Relaxed crystal structures

Sm2NiMnO6 (P21/c), relaxed in r2SCAN:
{"group": "P2_1/c", "cell": {"a": 5.319, "b": 5.517, "c": 9.255, "beta": 124.92}, "sites": [["Sm", "4e", 0.2354, 0.0592, 0.7494], ["Ni", "2a", 0, 0, 0], ["Mn", "2d", 0.5, 0, 0.5], ["O", "4e", 0.1672, 0.1963, 0.4555], ["O", "4e", 0.2591, 0.714, 0.4531], ["O", "4e", 0.3449, 0.0219, 0.2578]]}
